Relaxed structures from a DFT study of Pd at the Σ3 (110) twist grain boundary in bcc Mo

They can include metastable forms and reference structures, such as a clean host or a free molecule. Learned potentials proposed many of the starting structures, and made any amorphous part.

A periodic cell (155 Mo and 1 Pd atoms), relaxed in r2SCAN with the first 24 atoms held:
156
Lattice="7.7178 5.4573 0 -7.7178 5.4573 0 -1.2939 -1.0299 29.1011" pbc="T T T"
Mo -3.859 4.106 0.008
Mo 3.859 4.106 0.008
Mo -3.859 6.834 0.008
Mo 3.859 6.834 0.008
Mo -1.278 2.285 0.075
Mo 1.276 3.164 0.08
Mo -1.278 5.014 0.075
Mo 6.44 5.014 0.075
Mo -6.442 5.892 0.08
Mo 1.276 5.893 0.08
Mo -1.278 7.742 0.075
Mo 1.276 8.621 0.08
Mo -3.873 1.317 26.81
Mo 1.288 2.204 26.816
Mo -3.873 4.046 26.81
Mo 3.845 4.046 26.81
Mo -6.43 4.932 26.816
Mo 1.288 4.933 26.816
Mo -3.873 6.774 26.81
Mo 1.288 7.661 26.816
Mo -1.293 0.379 26.88
Mo -1.293 3.108 26.88
Mo -1.293 5.836 26.88
Mo -1.293 8.565 26.88
Mo -0.001 1.367 2.287
Mo 2.573 2.281 2.273
Mo -2.576 3.185 2.274
Mo -0.002 4.095 2.287
Mo -5.145 5.01 2.273
Mo 2.573 5.01 2.274
Mo -2.576 5.914 2.274
Mo 5.142 5.913 2.274
Mo -0.002 6.824 2.287
Mo 2.573 7.739 2.274
Mo -2.575 8.643 2.273
Mo -0.002 9.552 2.287
Mo -1.292 2.284 4.503
Mo 1.283 3.189 4.502
Mo -3.862 4.102 4.499
Mo 3.854 4.101 4.498
Mo -1.291 5.014 4.503
Mo 6.426 5.014 4.504
Mo -6.433 5.918 4.503
Mo 1.284 5.92 4.502
Mo -3.863 6.83 4.497
Mo 3.855 6.83 4.497
Mo -1.292 7.742 4.503
Mo 1.284 8.646 4.503
Mo -0.007 1.377 6.733
Mo 2.57 2.285 6.736
Mo -2.581 3.198 6.729
Mo -0.007 4.107 6.73
Mo -5.149 5.015 6.734
Mo 2.568 5.015 6.731
Mo -2.583 5.928 6.734
Mo 5.137 5.927 6.733
Mo -0.006 6.836 6.734
Mo 2.567 7.744 6.735
Mo -2.582 8.655 6.732
Mo -0.007 9.564 6.731
Mo 1.275 3.204 8.95
Mo -1.294 2.295 8.963
Mo -3.868 4.111 8.97
Mo 3.849 4.112 8.968
Mo -1.293 5.02 8.951
Mo 6.417 5.016 8.969
Mo -6.438 5.924 8.963
Mo 1.276 5.928 8.961
Mo -3.868 6.84 8.967
Mo 3.849 6.839 8.961
Mo -1.297 7.756 8.964
Mo 1.284 8.664 8.968
Mo -0.011 1.393 11.173
Mo 2.545 2.305 11.174
Mo -2.589 3.202 11.187
Mo -0.012 4.119 11.184
Mo -5.14 5.05 11.216
Mo 2.565 5.027 11.188
Mo -2.571 5.929 11.175
Mo 5.136 5.938 11.182
Mo -0.011 6.846 11.176
Mo 2.559 7.748 11.185
Mo -2.6 8.638 11.214
Mo -0.01 9.575 11.176
Mo -1.286 2.323 13.379
Mo 1.288 3.19 13.39
Mo -3.884 4.029 13.448
Mo 3.862 4.162 13.441
Mo -1.318 5.064 13.383
Mo 6.422 5.056 13.374
Mo -6.479 5.902 13.399
Mo 1.262 5.927 13.387
Mo -1.261 7.812 13.401
Mo 1.276 8.654 13.389
Pd -3.874 6.822 13.477
Mo 3.849 6.825 13.451
Mo -0.003 1.298 15.677
Mo -2.588 2.193 15.744
Mo 2.585 3.061 15.724
Mo -0.009 4.032 15.678
Mo -2.596 4.931 15.726
Mo 5.128 4.917 15.743
Mo -5.155 5.792 15.733
Mo -0.016 6.763 15.685
Mo -2.578 7.653 15.741
Mo -0.008 9.488 15.69
Mo -5.149 3.078 15.765
Mo 2.569 5.811 15.75
Mo -1.292 0.374 17.942
Mo 1.281 2.196 17.931
Mo -1.291 3.107 17.931
Mo -3.865 4.014 17.948
Mo 3.853 4.006 17.945
Mo 1.28 4.919 17.93
Mo -1.295 5.83 17.938
Mo 1.277 7.654 17.946
Mo -6.447 4.928 17.954
Mo -3.861 6.738 17.951
Mo 3.854 6.736 17.957
Mo -1.285 8.562 17.955
Mo -0.01 1.291 20.159
Mo -2.577 2.203 20.162
Mo -5.154 3.105 20.167
Mo 2.563 3.106 20.163
Mo -0.007 4.017 20.157
Mo -2.575 4.928 20.167
Mo 5.142 4.929 20.168
Mo -5.151 5.837 20.158
Mo 2.566 5.831 20.162
Mo -0.006 6.744 20.159
Mo -2.577 7.657 20.161
Mo -0.007 9.476 20.16
Mo -1.292 0.384 22.398
Mo -3.864 1.296 22.393
Mo 1.278 2.199 22.392
Mo -1.291 3.111 22.4
Mo -3.866 4.025 22.394
Mo 3.854 4.023 22.393
Mo -6.442 4.928 22.393
Mo 1.276 4.928 22.393
Mo -1.293 5.841 22.398
Mo -3.864 6.753 22.394
Mo 1.277 7.654 22.393
Mo -1.291 8.568 22.4
Mo -0.009 1.3 24.618
Mo -2.578 2.203 24.617
Mo -5.152 3.118 24.606
Mo 2.565 3.117 24.606
Mo -7.727 4.028 24.616
Mo -0.008 4.028 24.616
Mo -2.576 4.931 24.617
Mo 5.14 4.931 24.617
Mo -5.153 5.846 24.607
Mo 2.565 5.845 24.606
Mo -0.008 6.757 24.618
Mo -2.577 7.659 24.617

A periodic cell (155 Mo and 1 Pd atoms), relaxed in r2SCAN with the first 24 atoms held:
156
Lattice="7.7178 5.4573 0 -7.7178 5.4573 0 -1.2939 -1.0299 29.1011" pbc="T T T"
Mo -3.859 4.106 0.008
Mo 3.859 4.106 0.008
Mo -3.859 6.834 0.008
Mo 3.859 6.834 0.008
Mo -1.278 2.285 0.075
Mo 1.276 3.164 0.08
Mo -1.278 5.014 0.075
Mo 6.44 5.014 0.075
Mo -6.442 5.892 0.08
Mo 1.276 5.893 0.08
Mo -1.278 7.742 0.075
Mo 1.276 8.621 0.08
Mo -3.873 1.317 26.81
Mo 1.288 2.204 26.816
Mo -3.873 4.046 26.81
Mo 3.845 4.046 26.81
Mo -6.43 4.932 26.816
Mo 1.288 4.933 26.816
Mo -3.873 6.774 26.81
Mo 1.288 7.661 26.816
Mo -1.293 0.379 26.88
Mo -1.293 3.108 26.88
Mo -1.293 5.836 26.88
Mo -1.293 8.565 26.88
Mo -0.001 1.363 2.286
Mo 2.574 2.278 2.274
Mo -2.576 3.183 2.273
Mo -0.001 4.091 2.287
Mo -5.144 5.006 2.274
Mo 2.574 5.007 2.274
Mo -2.573 5.912 2.272
Mo 5.143 5.912 2.274
Mo -0.001 6.821 2.287
Mo 2.572 7.735 2.272
Mo -2.575 8.64 2.273
Mo -0.001 9.551 2.288
Mo -1.289 2.279 4.504
Mo 1.285 3.184 4.503
Mo -3.861 4.096 4.492
Mo 3.856 4.096 4.495
Mo -1.29 5.009 4.501
Mo 6.427 5.007 4.503
Mo -6.434 5.913 4.504
Mo 1.287 5.912 4.503
Mo -3.861 6.827 4.498
Mo 3.856 6.823 4.498
Mo -1.291 7.736 4.504
Mo 1.285 8.64 4.5
Mo -0.005 1.369 6.733
Mo 2.573 2.282 6.729
Mo -2.584 3.193 6.72
Mo -0.003 4.099 6.732
Mo -5.142 5.003 6.722
Mo 2.564 4.996 6.742
Mo -2.581 5.918 6.733
Mo 5.136 5.913 6.726
Mo -0.004 6.827 6.729
Mo 2.573 7.735 6.735
Mo -2.573 8.657 6.74
Mo -0.006 9.553 6.732
Mo -1.319 2.298 8.921
Mo -6.412 5.9 8.923
Mo 1.263 3.158 8.994
Mo -3.865 4.1 8.969
Mo 3.853 4.099 8.96
Mo -1.294 5.014 8.957
Mo 6.442 5.042 8.995
Mo 1.284 5.919 8.96
Mo -3.865 6.827 8.964
Mo 3.853 6.829 8.963
Mo -1.295 7.738 8.96
Mo 1.283 8.644 8.956
Pd -0.01 1.38 11.178
Mo 2.613 2.297 11.189
Mo -2.559 3.173 11.181
Mo -0.014 4.14 11.176
Mo -5.175 5.028 11.183
Mo 2.554 5.005 11.184
Mo -2.581 5.92 11.189
Mo 5.092 5.902 11.19
Mo -0.006 6.833 11.177
Mo 2.569 7.738 11.19
Mo -2.569 8.652 11.183
Mo -0.001 9.526 11.175
Mo 1.244 3.142 13.334
Mo 6.463 5.07 13.329
Mo -1.314 2.363 13.424
Mo -3.868 4.083 13.448
Mo -1.281 5.042 13.38
Mo -6.422 5.865 13.427
Mo 1.276 5.904 13.39
Mo -3.86 6.813 13.445
Mo 3.848 6.811 13.445
Mo -1.287 7.77 13.386
Mo 1.272 8.633 13.386
Mo 3.851 4.083 13.457
Mo -0.001 1.305 15.688
Mo -5.143 3.097 15.749
Mo 2.565 3.102 15.726
Mo -0.003 4.035 15.675
Mo -2.585 4.931 15.737
Mo 5.142 4.932 15.717
Mo -0.005 6.767 15.68
Mo -2.59 7.665 15.746
Mo -0.005 9.5 15.675
Mo -2.594 2.202 15.758
Mo -5.133 5.831 15.766
Mo 2.579 5.826 15.755
Mo -1.289 0.38 17.937
Mo 1.28 2.212 17.938
Mo -1.289 3.111 17.941
Mo 3.856 4.021 17.947
Mo -6.438 4.937 17.942
Mo 1.279 4.936 17.938
Mo -1.288 5.839 17.941
Mo 1.278 7.667 17.942
Mo -1.29 8.57 17.938
Mo -3.862 4.021 17.957
Mo 3.856 6.747 17.952
Mo -3.861 6.752 17.951
Mo -0.006 1.297 20.157
Mo -2.574 2.208 20.166
Mo -5.151 3.113 20.162
Mo 2.566 3.113 20.161
Mo -0.005 4.025 20.158
Mo -2.575 4.938 20.163
Mo 5.143 4.937 20.162
Mo -5.152 5.843 20.165
Mo 2.566 5.841 20.162
Mo -0.006 6.755 20.158
Mo -2.574 7.667 20.163
Mo -0.007 9.484 20.158
Mo -1.291 0.387 22.401
Mo -3.863 1.3 22.394
Mo 1.278 2.205 22.394
Mo -1.291 3.117 22.4
Mo -3.863 4.03 22.395
Mo 3.854 4.029 22.393
Mo -6.44 4.933 22.393
Mo 1.278 4.932 22.393
Mo -1.291 5.846 22.4
Mo -3.863 6.759 22.394
Mo 1.277 7.661 22.394
Mo -1.291 8.574 22.399
Mo -0.008 1.302 24.617
Mo -2.577 2.205 24.617
Mo -5.153 3.12 24.606
Mo 2.565 3.12 24.605
Mo -7.725 4.031 24.617
Mo -0.008 4.031 24.617
Mo -2.576 4.934 24.616
Mo 5.141 4.934 24.617
Mo -5.152 5.849 24.606
Mo 2.565 5.849 24.605
Mo -0.008 6.759 24.616
Mo -2.576 7.662 24.617

A slab (155 Mo and 1 Pd atoms), relaxed in r2SCAN with the first 24 atoms held:
156
Lattice="7.7178 5.4573 0 -7.7178 5.4573 0 0 0 39.62" pbc="T T F"
Mo 1.286 2.173 17.513
Mo -3.873 4.019 17.513
Mo 3.845 4.019 17.513
Mo -6.432 4.901 17.513
Mo 1.286 4.902 17.513
Mo -3.873 6.747 17.513
Mo 3.845 6.748 17.513
Mo 1.286 7.63 17.513
Mo -1.294 3.096 17.575
Mo -1.294 5.824 17.575
Mo 6.424 5.825 17.575
Mo -1.294 8.553 17.575
Mo 2.565 3.096 19.814
Mo -5.153 5.824 19.814
Mo 2.565 5.825 19.814
Mo 2.565 8.553 19.814
Mo -0.017 2.171 19.882
Mo -2.57 4.021 19.882
Mo 5.148 4.021 19.882
Mo -0.017 4.9 19.882
Mo -2.57 6.75 19.882
Mo 5.148 6.75 19.882
Mo -0.017 7.628 19.882
Mo -0.017 10.357 19.882
Mo -0.086 1.333 6.51
Mo -2.593 2.183 6.483
Mo 2.54 3.177 6.505
Mo 0.005 4.007 6.483
Mo -2.501 4.859 6.51
Mo 5.13 4.919 6.513
Pd -5.153 5.825 6.452
Mo 2.564 5.824 6.471
Mo 0.001 6.731 6.513
Mo -2.59 7.633 6.524
Mo 2.591 8.473 6.506
Mo 0.004 9.474 6.524
Mo 1.295 2.162 8.592
Mo -1.294 3.096 8.645
Mo -3.882 4.03 8.593
Mo 3.841 4.015 8.613
Mo 1.275 4.916 8.632
Mo -1.29 5.815 8.623
Mo 6.42 5.835 8.623
Mo 3.856 6.733 8.632
Mo 1.29 7.634 8.613
Mo -1.293 8.553 8.603
Mo -6.472 4.898 8.654
Mo -3.832 6.752 8.653
Mo -5.152 5.825 10.849
Mo -0.009 1.28 10.862
Mo -2.585 2.196 10.853
Mo 2.562 3.096 10.858
Mo -0.002 3.996 10.853
Mo -2.578 4.912 10.862
Mo 5.141 4.914 10.862
Mo 2.565 5.825 10.868
Mo -0.01 6.736 10.862
Mo -2.575 7.65 10.861
Mo 2.569 8.553 10.859
Mo -0.012 9.457 10.861
Mo 1.278 2.183 13.091
Mo -1.293 3.096 13.099
Mo -3.865 4.009 13.091
Mo 3.854 4.008 13.091
Mo -6.438 4.914 13.082
Mo 1.277 4.912 13.092
Mo -1.293 5.825 13.095
Mo 6.424 5.824 13.095
Mo -3.867 6.735 13.082
Mo 3.854 6.737 13.092
Mo 1.277 7.641 13.091
Mo -1.294 8.553 13.105
Mo -0.008 1.277 15.315
Mo -2.577 2.184 15.314
Mo 2.567 3.093 15.304
Mo -0.01 4.008 15.314
Mo -2.579 4.915 15.315
Mo 5.138 4.915 15.319
Mo -5.152 5.825 15.305
Mo 2.565 5.825 15.302
Mo -0.007 6.734 15.319
Mo -2.577 7.643 15.314
Mo 2.564 8.556 15.304
Mo -0.01 9.463 15.314
Mo 1.281 1.279 22.078
Mo -1.294 3.096 22.09
Mo 1.281 4.008 22.078
Mo -3.868 4.913 22.077
Mo 3.85 4.913 22.078
Mo -1.294 5.825 22.089
Mo 6.424 5.825 22.089
Mo 1.281 6.737 22.078
Mo -3.868 7.642 22.077
Mo 3.849 7.641 22.078
Mo -1.294 8.553 22.089
Mo 1.281 9.465 22.078
Mo -0.006 2.184 24.305
Mo 2.565 3.096 24.299
Mo -2.581 4.008 24.305
Mo 5.136 4.008 24.305
Mo -0.006 4.912 24.305
Mo -5.152 5.825 24.299
Mo 2.565 5.825 24.299
Mo -2.581 6.737 24.305
Mo 5.136 6.737 24.305
Mo -0.006 7.641 24.305
Mo 2.566 8.553 24.299
Mo -0.006 10.37 24.305
Mo 1.281 1.276 26.534
Mo -1.293 3.096 26.534
Mo 1.281 4.005 26.534
Mo -3.868 4.916 26.534
Mo 3.85 4.916 26.534
Mo -1.294 5.825 26.534
Mo 6.424 5.825 26.534
Mo 1.281 6.733 26.534
Mo -3.868 7.645 26.534
Mo 3.85 7.645 26.534
Mo -1.294 8.553 26.534
Mo 1.281 9.462 26.534
Mo -0.008 2.186 28.764
Mo 2.565 3.096 28.762
Mo -2.579 4.006 28.764
Mo 5.138 4.006 28.764
Mo -0.008 4.915 28.764
Mo -5.152 5.825 28.762
Mo 2.565 5.825 28.762
Mo -2.579 6.735 28.764
Mo 5.138 6.735 28.764
Mo -0.008 7.643 28.764
Mo 2.565 8.553 28.762
Mo -0.008 10.372 28.764
Mo 1.279 1.277 31.006
Mo -1.293 3.096 31.005
Mo 1.279 4.006 31.006
Mo -3.866 4.915 31.006
Mo 3.852 4.915 31.006
Mo -1.294 5.825 31.005
Mo 6.424 5.825 31.005
Mo 1.279 6.734 31.006
Mo -3.866 7.644 31.006
Mo 3.852 7.644 31.006
Mo -1.294 8.553 31.005
Mo 1.279 9.463 31.006
Mo -0.007 2.186 33.132
Mo 2.566 3.096 33.133
Mo -2.58 4.006 33.132
Mo 5.138 4.006 33.132
Mo -0.007 4.914 33.132
Mo -5.152 5.825 33.133
Mo 2.565 5.825 33.133
Mo -2.58 6.735 33.132
Mo 5.138 6.735 33.132
Mo -0.007 7.643 33.132
Mo 2.565 8.553 33.133
Mo -0.007 10.372 33.132

A slab (156 Mo and 1 Pd atoms), relaxed in r2SCAN with the first 24 atoms held:
157
Lattice="7.7178 5.4573 0 -7.7178 5.4573 0 0 0 39.62" pbc="T T F"
Mo 1.286 2.173 17.513
Mo -3.873 4.019 17.513
Mo 3.845 4.019 17.513
Mo -6.432 4.901 17.513
Mo 1.286 4.902 17.513
Mo -3.873 6.747 17.513
Mo 3.845 6.748 17.513
Mo 1.286 7.63 17.513
Mo -1.294 3.096 17.575
Mo -1.294 5.824 17.575
Mo 6.424 5.825 17.575
Mo -1.294 8.553 17.575
Mo 2.565 3.096 19.814
Mo -5.153 5.824 19.814
Mo 2.565 5.825 19.814
Mo 2.565 8.553 19.814
Mo -0.017 2.171 19.882
Mo -2.57 4.021 19.882
Mo 5.148 4.021 19.882
Mo -0.017 4.9 19.882
Mo -2.57 6.75 19.882
Mo 5.148 6.75 19.882
Mo -0.017 7.628 19.882
Mo -0.017 10.357 19.882
Mo -0.008 1.278 6.501
Mo -2.579 2.185 6.5
Mo 2.566 3.096 6.501
Mo -0.007 4.007 6.5
Mo -2.579 4.913 6.5
Mo 5.139 4.913 6.501
Mo -5.152 5.824 6.501
Mo 2.566 5.825 6.501
Mo -0.008 6.736 6.5
Mo -2.579 7.642 6.5
Mo 2.566 8.553 6.501
Mo -0.008 9.464 6.5
Mo 1.279 2.186 8.619
Mo -1.293 3.096 8.621
Mo -3.866 4.005 8.619
Mo 3.852 4.005 8.619
Mo -6.439 4.915 8.619
Mo 1.279 4.915 8.619
Mo -1.293 5.825 8.621
Mo 6.424 5.824 8.621
Mo -3.866 6.734 8.619
Mo 3.852 6.734 8.619
Mo 1.279 7.644 8.619
Mo -1.293 8.553 8.621
Mo -0.008 1.276 10.858
Mo -2.579 2.186 10.858
Mo 2.565 3.096 10.859
Mo -0.008 4.005 10.858
Mo -2.579 4.915 10.858
Mo 5.139 4.915 10.858
Mo -5.152 5.825 10.859
Mo 2.565 5.824 10.859
Mo -0.008 6.734 10.858
Mo -2.578 7.644 10.858
Mo 2.566 8.553 10.859
Mo -0.008 9.463 10.858
Mo 1.277 2.183 13.091
Mo -1.293 3.096 13.097
Mo -3.864 4.008 13.091
Mo 3.853 4.008 13.091
Mo -6.44 4.912 13.091
Mo 1.278 4.912 13.091
Mo -1.293 5.825 13.097
Mo 6.424 5.824 13.097
Mo -3.864 6.737 13.091
Mo 3.853 6.737 13.091
Mo 1.277 7.641 13.091
Mo -1.293 8.553 13.097
Mo -0.009 1.279 15.316
Mo -2.578 2.184 15.316
Mo 2.566 3.096 15.305
Mo -0.009 4.008 15.316
Mo -2.578 4.913 15.316
Mo 5.14 4.913 15.316
Mo -5.152 5.825 15.304
Mo 2.565 5.825 15.304
Mo -0.009 6.736 15.316
Mo -2.578 7.641 15.316
Mo 2.565 8.553 15.305
Mo -0.009 9.465 15.316
Mo 1.281 1.279 22.077
Mo -1.294 3.096 22.088
Mo 1.281 4.008 22.078
Mo -3.868 4.913 22.077
Mo 3.849 4.913 22.077
Mo -1.293 5.825 22.09
Mo 6.424 5.825 22.09
Mo 1.281 6.737 22.078
Mo -3.868 7.642 22.078
Mo 3.85 7.642 22.078
Mo -1.294 8.553 22.088
Mo 1.281 9.465 22.079
Mo -0.005 2.184 24.306
Mo 2.565 3.095 24.298
Mo -2.582 4.008 24.306
Mo 5.136 4.008 24.307
Mo -0.006 4.912 24.303
Mo -5.152 5.825 24.3
Mo 2.565 5.825 24.298
Mo -2.581 6.737 24.305
Mo 5.137 6.737 24.303
Mo -0.006 7.641 24.307
Mo 2.566 8.554 24.298
Mo -0.006 10.369 24.305
Mo 1.28 1.274 26.535
Mo -1.294 3.096 26.533
Mo 1.281 4.005 26.536
Mo -3.867 4.918 26.535
Mo 3.852 4.915 26.531
Mo -1.294 5.826 26.537
Mo 6.425 5.823 26.537
Mo 1.279 6.734 26.531
Mo -3.867 7.644 26.537
Mo 3.849 7.644 26.536
Mo -1.294 8.553 26.535
Mo 1.28 9.463 26.537
Mo -0.008 2.184 28.766
Mo 2.563 3.09 28.759
Mo -2.579 4.008 28.766
Mo 5.138 4.004 28.764
Mo -0.012 4.91 28.759
Mo -5.152 5.825 28.766
Mo 2.565 5.825 28.766
Mo -2.578 6.737 28.772
Mo 5.142 6.739 28.759
Mo -0.007 7.645 28.764
Mo 2.568 8.56 28.759
Mo -0.009 10.369 28.772
Mo 1.275 1.268 31.012
Mo -1.294 3.096 31.01
Mo 1.276 4 30.998
Mo -3.862 4.924 31.012
Mo 3.838 4.924 30.969
Mo -1.289 5.829 31.011
Mo 6.42 5.82 31.011
Mo 1.292 6.726 30.969
Mo -3.866 7.645 31.017
Mo 3.855 7.649 30.998
Mo -1.294 8.553 31.027
Mo 1.279 9.461 31.017
Mo -0.021 2.15 33.131
Mo 2.565 3.101 33.135
Mo -2.567 4.042 33.131
Mo 5.078 4.05 33.15
Mo 0.004 4.924 33.135
Mo -5.153 5.825 33.14
Mo 2.566 5.825 33.103
Mo 5.127 6.725 33.135
Mo 0.053 7.599 33.15
Mo 2.566 8.548 33.135
Mo -2.575 6.744 33.195
Mo -0.012 10.362 33.194
Pd -1.295 8.552 35.098
